Relaxed surfaces of La2Pd12Au5 (R-3m)

Miller indices refer to the conventional cell with roughly a = 9.3 Å, c = 13.9 Å. A slab's termination, or an adsorbate's site, needn't be the most stable one. Unless it was free, the lattice is the bulk crystal's, which may come from another functional.

A (11-20) slab with CH3 added as an adsorbate (10 Au, 1 C, 3 H, 4 La and 24 Pd atoms), relaxed in r2SCAN with the first 19 atoms held:
42
Lattice="7.0363 0 0 1.9016 10.43 0 0 0 23.495" pbc="T T F"
Au 3.518 0 6.405
Pd 6.644 3.577 6.515
Pd 2.294 6.853 6.515
Au 0.937 1.031 6.625
Au 8.001 9.399 6.625
La 3.104 3.453 7.044
La 5.834 6.977 7.044
Pd 5.265 1.527 7.744
Pd 3.673 8.903 7.744
Pd 0.951 5.215 8.247
Pd 5.321 4.205 8.829
Pd 3.617 6.225 8.829
Pd 2.666 1.01 8.938
Au 0.475 2.607 8.884
Au 1.426 7.822 8.884
Pd 6.272 9.42 8.938
Pd 0 0 9.368
Pd 2.791 3.638 9.798
Pd 6.147 6.792 9.798
La 4.934 1.599 10.994
La 3.978 8.869 11.001
Au 7.088 4.2 11.114
Au 1.868 6.308 11.145
Pd 1.402 1.593 11.235
Pd 7.509 8.842 11.238
Au 4.484 5.207 11.261
Pd 2.873 3.514 12.751
Pd 5.857 7.065 12.834
Pd 6.935 0.078 13.123
Pd 6.3 9.685 13.45
Pd 7.862 5.298 13.505
Pd 3.342 6.169 13.51
Pd 2.418 0.934 13.572
Au 7.408 2.683 13.574
Pd 4.873 1.839 13.719
Au 8.337 7.916 13.677
Pd 3.846 8.772 13.719
Pd 5.343 4.458 13.771
C 4.973 4.428 15.755
H 3.932 4.156 15.921
H 5.189 5.442 16.091
H 5.656 3.701 16.195

A (11-20) slab (10 Au, 4 La and 24 Pd atoms), relaxed in HSE06+D4 with the first 19 atoms held:
38
Lattice="7.0363 0 0 1.9016 10.43 0 0 0 23.495" pbc="T T F"
Au 3.518 0 6.405
Pd 6.644 3.577 6.515
Pd 2.294 6.853 6.515
Au 0.937 1.031 6.625
Au 8.001 9.399 6.625
La 3.104 3.453 7.044
La 5.834 6.977 7.044
Pd 5.265 1.527 7.744
Pd 3.673 8.903 7.744
Pd 0.951 5.215 8.247
Pd 5.321 4.205 8.829
Pd 3.617 6.225 8.829
Pd 2.666 1.01 8.938
Au 0.475 2.607 8.884
Au 1.426 7.822 8.884
Pd 6.272 9.42 8.938
Pd 0 0 9.368
Pd 2.791 3.638 9.798
Pd 6.147 6.792 9.798
La 4.942 1.594 10.944
La 3.996 8.835 10.944
Au 7.078 4.168 11.123
Au 1.86 6.262 11.123
Pd 1.396 1.591 11.201
Au 4.469 5.215 11.204
Pd 7.542 8.839 11.201
Pd 2.953 3.448 12.716
Pd 5.985 6.982 12.716
Pd 0 0 13.027
Pd 2.537 0.843 13.468
Pd 5.468 4.346 13.517
Pd 0.951 5.215 13.518
Pd 3.47 6.084 13.517
Pd 6.401 9.587 13.468
Au 0.481 2.596 13.565
Au 8.457 7.834 13.565
Pd 4.981 1.75 13.651
Pd 3.957 8.68 13.651

A (11-20) slab with O2H added as an adsorbate (10 Au, 1 H, 4 La, 2 O and 24 Pd atoms), relaxed in r2SCAN with the first 19 atoms held:
41
Lattice="7.0363 0 0 1.9016 10.43 0 0 0 23.495" pbc="T T F"
Pd 4.975 1.75 7.103
Pd 3.963 8.68 7.103
Au 0.48 2.592 7.375
Pd 5.466 4.347 7.446
Pd 0.951 5.215 7.404
Pd 3.472 6.083 7.446
Au 8.458 7.838 7.375
Pd 2.529 0.844 7.478
Pd 6.409 9.586 7.478
Pd 0 0 7.83
Pd 2.958 3.446 8.191
Pd 5.98 6.984 8.191
Pd 1.399 1.536 9.798
La 4.916 1.631 9.798
Au 7.096 4.175 9.798
Au 4.469 5.215 9.798
Au 1.842 6.255 9.798
La 4.022 8.799 9.798
Pd 7.539 8.894 9.798
Pd 2.796 3.593 11.1
Pd 6.199 6.783 11.068
Pd 1.939 10.413 11.552
Pd 2.669 0.982 12.123
Au 0.481 2.589 12.1
Pd 5.335 4.131 12.1
Au 1.472 7.83 12.059
Pd 6.204 9.352 12.092
Pd 3.657 6.273 12.199
Pd 0.985 5.198 12.466
Pd 5.226 1.454 13.088
Pd 3.646 8.899 13.299
La 5.898 6.679 14.153
La 3.197 3.788 14.336
Au 8.039 9.453 14.268
Au 0.965 1.094 14.365
Pd 6.528 3.407 14.506
Pd 2.095 6.865 14.489
Au 5.44 10.42 14.599
O 5.07 4.863 15.068
O 1.907 5.122 15.769
H 1.986 5.377 16.693

A (11-20) slab with O2H added as an adsorbate (10 Au, 1 H, 4 La, 2 O and 24 Pd atoms), relaxed in r2SCAN with the first 19 atoms held:
41
Lattice="7.0363 0 0 1.9016 10.43 0 0 0 23.495" pbc="T T F"
Pd 4.975 1.75 7.103
Pd 3.963 8.68 7.103
Au 0.48 2.592 7.375
Pd 5.466 4.347 7.446
Pd 0.951 5.215 7.404
Pd 3.472 6.083 7.446
Au 8.458 7.838 7.375
Pd 2.529 0.844 7.478
Pd 6.409 9.586 7.478
Pd 0 0 7.83
Pd 2.958 3.446 8.191
Pd 5.98 6.984 8.191
Pd 1.399 1.536 9.798
La 4.916 1.631 9.798
Au 7.096 4.175 9.798
Au 4.469 5.215 9.798
Au 1.842 6.255 9.798
La 4.022 8.799 9.798
Pd 7.539 8.894 9.798
Pd 2.73 3.674 11.093
Pd 6.193 6.742 11.126
Pd 8.922 10.426 11.532
Pd 2.698 1.035 12.094
Au 0.476 2.611 12.09
Pd 5.324 4.137 12.107
Au 1.421 7.794 12.094
Pd 6.209 9.358 12.08
Pd 3.621 6.259 12.162
Pd 0.977 5.214 12.77
Pd 5.245 1.464 13.119
Pd 3.668 8.99 13.114
La 3.242 3.668 14.169
Au 0.976 1.098 14.346
Au 8.031 9.457 14.267
La 5.635 6.765 14.429
Pd 6.591 3.433 14.505
Pd 2.335 6.882 14.482
Au 3.53 -0.001 14.584
O 4.999 4.716 15.05
O 3.902 7.439 15.86
H 3.69 8.329 16.16

A (01-11) slab (25 Au, 10 La and 60 Pd atoms), relaxed in r2SCAN with the first 26 atoms held:
95
Lattice="9.2542 0 0 -4.6271 15.9029 0 0 0 27.0151" pbc="T T F"
Pd -1.399 6.438 11.495
Pd 1.399 6.438 11.495
Au 0 13.047 11.972
Pd 4.627 13.69 12.273
Au 0 8.54 12.435
Pd 4.627 3.391 12.597
Au 0 4.033 12.898
Pd -1.399 10.643 13.374
Pd 1.399 10.643 13.374
Pd 2.368 2.367 13.509
Pd 6.886 2.367 13.509
La 4.627 10.395 13.517
Pd 2.798 5.217 13.589
Pd 6.456 5.217 13.589
Au -2.314 13.168 13.589
Au 2.314 13.168 13.589
La 4.627 0.038 13.66
Pd 2.368 8.067 13.668
Pd 6.886 8.067 13.668
Pd -3.228 15.694 13.803
Pd 3.228 15.694 13.803
Au 0 6.4 14.279
Pd 4.627 7.042 14.58
Au 0 1.893 14.742
Pd 0 12.647 14.904
Au 4.627 13.289 15.205
Au 4.627 5.818 8.148
Au 4.627 1.284 8.413
Pd 0 1.268 8.665
Pd 2.259 2.633 8.776
Pd 6.995 2.633 8.776
Au -2.227 10.47 8.829
Au 2.227 10.47 8.829
Pd -2.425 15.729 8.897
Pd 2.425 15.729 8.897
Pd 2.112 5.471 9.019
Pd 7.143 5.471 9.019
Pd 3.229 7.939 9.039
Pd 6.025 7.939 9.039
La 0 7.577 9.235
Pd -1.474 13.042 9.237
Pd 1.474 13.042 9.237
La 4.627 13.412 9.374
Pd 0 3.934 9.597
Au 4.627 3.663 9.789
Pd 4.627 10.148 10.12
Au 0 15.11 10.102
Au 0 10.732 10.483
Pd 3.223 1.356 11.106
Pd 6.032 1.356 11.106
Au 2.225 3.882 11.231
Au 7.029 3.882 11.231
Pd -2.379 9.136 11.242
Pd 2.379 9.136 11.242
Pd -2.76 11.849 11.24
Pd 2.76 11.849 11.24
La 0 1.174 11.363
La 4.627 6.639 11.431
Pd -2.369 14.716 11.352
Pd 2.369 14.716 11.352
Pd 1.419 4.001 15.682
Pd 7.835 4.001 15.682
La 4.627 3.854 15.777
La 0 9.244 15.799
Pd -2.265 11.636 15.837
Pd 2.265 11.636 15.837
Pd 2.38 1.306 15.94
Pd 6.875 1.306 15.94
Au 2.321 6.539 15.945
Au 6.934 6.539 15.945
Pd -1.884 14.487 15.936
Pd 1.884 14.487 15.936
Pd 3.216 9.098 16.003
Pd 6.038 9.098 16.003
Au 4.627 15.586 16.716
Pd 4.627 0.255 17.046
Au 4.627 11.212 17.128
Pd 0 6.261 17.436
La 0 12.909 17.784
La 0 2.8 17.883
Pd -3.126 13.275 17.953
Pd 3.126 13.275 17.953
Pd 3.283 2.502 18.115
Pd 5.971 2.502 18.115
Pd 2.233 4.904 18.13
Pd 7.021 4.904 18.13
Au 4.627 6.148 18.171
Pd -2.186 10.478 18.234
Pd 2.186 10.478 18.234
Pd 2.251 7.657 18.365
Pd 7.004 7.657 18.365
Au -2.391 15.868 18.352
Au 2.391 15.868 18.352
Au 4.627 8.893 18.486
Pd 0 8.983 18.475

A (22-43) slab (25 Au, 10 La and 60 Pd atoms), relaxed in r2SCAN:
95
Lattice="10.6019 0 0 -4.0389 15.5115 0 0 0 26.0925" pbc="T T F"
La 7.656 1.842 8.501
Au 7.792 7.368 8.548
Au 3.995 5.045 8.737
Au -1.282 5.111 8.709
Pd 2.445 1.163 8.843
Pd 7.96 10.055 8.809
Pd -0.261 11.109 8.848
Au 1.83 12.874 8.753
Pd 10.396 0.144 8.86
Pd 6.662 4.669 9.004
Pd 1.363 5.431 8.955
Pd 3.006 7.662 8.957
Pd 2.403 10.202 8.965
Pd 0.994 15.409 8.99
Pd 4.939 2.584 9.136
Au 0.095 2.8 9.296
Pd 4.979 9.575 9.478
Pd 3.643 14.676 9.694
La 0.133 8.206 9.947
Pd 5.419 6.899 10.097
La -1.561 13.498 10.111
Pd 3.947 12.013 10.53
Au 2.442 3.393 10.596
Pd 6.598 11.37 10.735
Pd 8.365 3.499 10.853
Pd 6.048 13.917 10.94
Pd 7.933 6.071 10.99
Au 7.19 8.733 10.968
Pd 1.285 11.412 10.981
Au 3.885 1.088 11.15
Pd 6.541 1.293 11.107
Pd 3.006 6.136 11.098
Pd 1.245 0.532 11.215
Au 9.203 0.916 11.163
Pd -0.055 5.423 11.268
Pd -1.42 10.581 11.405
Au 1.327 14.177 11.46
La 5.406 4.191 11.983
La 3.749 9.244 11.956
Pd -0.002 2.846 12.377
Pd -1.341 7.87 12.526
Pd 1.314 7.258 12.806
Pd -2.79 12.753 12.788
Au 3.673 14.688 12.773
Pd 6.334 7.011 12.855
Au 1.893 4.634 13.046
Pd 0.783 9.825 12.998
Au -0.126 12.389 13.046
Au 5.175 12.389 13.046
Pd -1.036 14.954 13.094
Pd 8.054 2.256 13.237
Pd 2.473 2.009 13.287
Au 6.677 10.091 13.32
Pd 2.537 12.026 13.305
Pd 5.128 1.397 13.567
Pd 3.788 6.421 13.715
La 0.038 0.023 14.137
La 8.982 5.076 14.109
Au -1.58 10.602 14.632
Pd 1.167 14.198 14.688
Pd 3.841 3.844 14.825
Au -0.099 8.179 14.943
Au 5.185 8.351 14.93
Pd 2.541 8.735 14.877
Pd 0.781 3.132 14.995
Pd 7.847 7.974 14.986
Au 7.198 0.535 15.124
Pd 6.455 3.196 15.103
Pd -1.537 13.367 15.111
Pd 6.023 5.769 15.239
Pd 4.301 10.862 15.152
Pd 3.751 13.409 15.357
Au 1.344 5.874 15.497
Pd 6.402 12.766 15.563
Pd 8.969 2.369 15.996
La 1.309 11.281 15.982
La 3.654 1.062 16.146
Pd 6.706 10.103 16.398
Pd 5.37 15.204 16.615
Au 3.692 6.467 16.796
Pd -1.153 6.683 16.956
Pd 0.78 1.606 17.135
Pd 2.423 3.837 17.138
Pd 7.726 4.599 17.088
Pd -1.247 9.37 17.103
Pd -2.655 14.577 17.127
Pd 1.341 8.104 17.25
Pd 3.992 9.124 17.233
Pd 0.008 13.67 17.245
Au -2.083 11.905 17.339
Pd 2.389 14.724 17.283
Au -0.209 4.222 17.356
Au 5.068 4.156 17.383
Au 6.596 1.899 17.544
La 6.732 7.425 17.591

A (12-32) slab (20 Au, 8 La and 48 Pd atoms), relaxed in r2SCAN with the first 29 atoms held:
76
Lattice="10.6019 0 0 1.2621 11.5567 0 0 0 26.4466" pbc="T T F"
Au 6.484 4.119 11.402
Pd 6.773 7.064 11.386
Pd 1.472 6.977 11.451
Pd 1.762 4.365 11.731
Pd 4.08 6.079 11.687
La 7.787 10.132 11.715
Pd 10.602 2.241 11.944
Au 2.65 1.853 12.235
Au 7.951 1.853 12.235
Pd 5.301 1.464 12.525
Pd 4.801 10.897 12.739
La 9.378 5.13 12.754
Pd 2.483 9.182 12.782
Pd 5.091 8.285 13.018
Pd 10.392 8.197 13.084
Au 10.681 11.143 13.067
Pd 4.08 3.839 13.363
Au 5.932 5.778 13.62
Pd 7.784 7.718 13.878
Au 1.183 0.414 14.173
Pd 6.773 3.271 14.223
Pd 1.472 3.359 14.157
Pd 7.063 0.66 14.502
Pd 9.381 2.374 14.458
La 2.486 6.427 14.487
Pd 6.563 10.092 14.716
Au 3.913 9.704 15.006
Au 9.214 9.704 15.006
Pd 1.262 9.316 15.297
Au 4.463 1.733 8.089
Pd 3.78 11.36 8.333
Pd 1.362 10.384 8.496
Pd 6.485 10.673 8.535
Pd 6.353 3.523 8.766
Au 0.921 7.721 8.797
Pd 7.035 8.197 9.039
Pd 9.063 10.076 9.172
La 1.154 2.284 9.287
Au 7.996 5.626 9.271
Au 2.644 5.652 9.281
Pd 5.323 6.025 9.287
Pd 6.734 1.052 9.826
Pd 10.61 5.187 9.834
Pd 8.809 3.161 9.991
Pd 9.383 0.551 10.135
La 4.057 8.799 10.054
Au 4.023 3.46 10.282
Pd 4.042 0.45 10.417
Pd 9.338 7.571 10.565
Au 11.166 9.548 10.883
Pd 2.613 11.36 10.944
La 4.033 1.42 15.427
Pd 7.775 5.531 15.599
Pd 10.031 7.184 15.554
Pd 5.04 4.525 15.828
Pd 10.343 4.577 15.779
Au 5.405 7.386 15.858
Pd 9.302 0.155 16.251
Au 0.7 2.006 16.329
Pd 2.468 4.081 16.604
Au 7.783 8.208 17.042
Pd 7.946 11.043 16.984
La 7.778 2.793 17.068
Pd 2.993 8.413 17.232
Pd 2.892 11.133 17.189
Pd 5.451 9.789 17.265
Pd 1.202 6.385 17.455
Pd 6.5 5.551 17.945
Au 3.864 5.995 17.894
La 10.838 9.3 17.85
Pd 4.596 0.72 18.001
Au 9.171 5.972 17.982
Pd 4.751 3.36 18.15
Pd 2.344 1.988 18.435
Au 10.82 3.821 18.436
Pd 10.287 1.062 18.599

A (10-11) slab (10 Au, 4 La and 24 Pd atoms), relaxed in r2SCAN with the first 13 atoms held:
38
Lattice="7.0363 0 0 -0.9508 6.9718 0 0 0 29.0737" pbc="T T F"
Pd 0.765 2.476 12.991
Pd 3.735 5.879 12.991
La 0.219 5.951 13.054
Pd 3.295 1.409 13.339
Pd 5.135 3.517 13.339
Pd 2.468 3.987 14.331
Au 6.026 0.882 14.742
Au 1.617 1.66 15.433
Pd -0.061 3.768 15.433
Au 4.659 5.146 15.433
Pd 2.344 6.523 15.433
Au 4.243 2.438 16.123
Pd -0.186 6.304 16.534
Au 7.035 0.001 8.218
Au 2.588 0.989 8.43
Au 5.455 4.274 8.43
Pd 0.638 2.787 8.574
Pd 3.41 5.963 8.574
Au 5.117 1.675 9.186
Pd 0.852 5.398 9.561
Pd 0.986 1.07 10.682
Pd 5.159 5.85 10.682
La 2.981 3.54 10.836
Pd 3.45 0.019 10.931
Pd 6.533 3.551 10.931
Au 5.634 1.224 11.964
Pd 0.051 1.862 17.717
La 2.081 4.325 17.7
Pd 4.248 6.67 17.717
Pd 2.664 0.816 17.759
Pd 5.637 4.222 17.759
Au 4.766 1.982 19.225
La -0.583 6.651 19.738
Pd 2.122 2.313 19.901
Pd 4.081 4.557 19.901
Pd -0.228 3.622 20.003
Pd 2.466 6.708 20.003
Pd 1.79 4.579 21.298

A (21-31) slab (20 Au, 8 La and 48 Pd atoms), relaxed in r2SCAN with the first 28 atoms held:
76
Lattice="7.0363 0 0 2.8524 16.3149 0 0 0 27.1623" pbc="T T F"
Pd 8.049 15.599 11.363
Pd 3.617 3.985 11.857
Pd 0.951 2.895 11.982
Au 8.997 12.693 11.962
Au 1.426 5.533 12.257
Au 6.371 13.69 12.257
Pd 1.902 8.171 12.532
Au 3.744 14.688 12.552
Pd 6.272 7.08 12.658
Pd 4.568 9.017 13.23
Pd 4.693 11.781 13.152
La 3.072 0.813 13.274
Pd 6.588 0.904 13.301
Pd 3.742 6.262 13.426
Au 2.377 10.534 13.736
Pd 8.049 14.806 14.046
Pd 2.35 3.849 14.172
La 5.866 3.94 14.199
Pd 7.222 12.05 14.242
Pd 7.098 9.286 14.321
Pd 5.519 13.987 14.815
Au 8.046 6.38 14.92
Pd 2.852 12.897 14.941
Au 5.42 7.377 15.215
Au 3.328 15.535 15.215
Pd 0.951 1.858 15.49
Au 2.793 8.375 15.51
Pd 5.321 0.767 15.616
Au 1.806 6.776 7.944
Pd 1.02 0.284 8.284
Pd 6.436 8.266 8.319
Pd 6.506 5.47 8.499
La 4.97 0.224 8.796
Pd 6.883 10.978 8.773
Pd 4.472 9.878 8.907
Au 7.04 2.712 9.068
Au 4.48 3.797 9.115
Pd 1.889 9.172 9.085
Au 2.458 11.793 9.1
Au 1.93 4.606 9.628
Pd 7.439 13.436 9.722
Pd 2.983 14.363 9.762
Pd 2.75 1.871 9.97
Pd 5.555 15.325 10.144
Pd 4.922 12.394 10.222
La 4.139 7.154 10.338
Pd 7.583 7.163 10.366
Au 0.552 0.517 10.858
Pd 6.106 4.789 11.116
Pd 5.285 2.055 11.241
Pd 3.297 10.259 11.223
La 6.858 10.199 11.383
Pd 3.665 5.493 16.035
La 4.96 10.847 16.068
Pd 3.66 2.706 16.244
Pd 8.472 10.793 16.238
Pd 5.667 16.273 16.388
Au 1.335 4.215 16.618
La 7.676 13.92 17.105
Pd 6.91 8.618 17.235
Pd 4.094 13.992 17.164
Pd 6.208 5.683 17.295
Pd 6.197 2.827 17.527
Pd 1.778 6.662 17.749
Pd 4.377 7.593 17.75
Au 7.02 0.064 17.862
Pd 2.985 11.875 18.2
Au 4.472 0.907 18.355
Au 1.891 1.987 18.396
Au 2.36 9.24 18.361
La 3.954 4.515 18.642
Pd 7.445 11.094 18.605
Pd 4.991 10.055 18.681
Pd 5.508 12.775 18.933
Pd 5.294 15.526 18.975
Pd 0.862 4.419 19.191
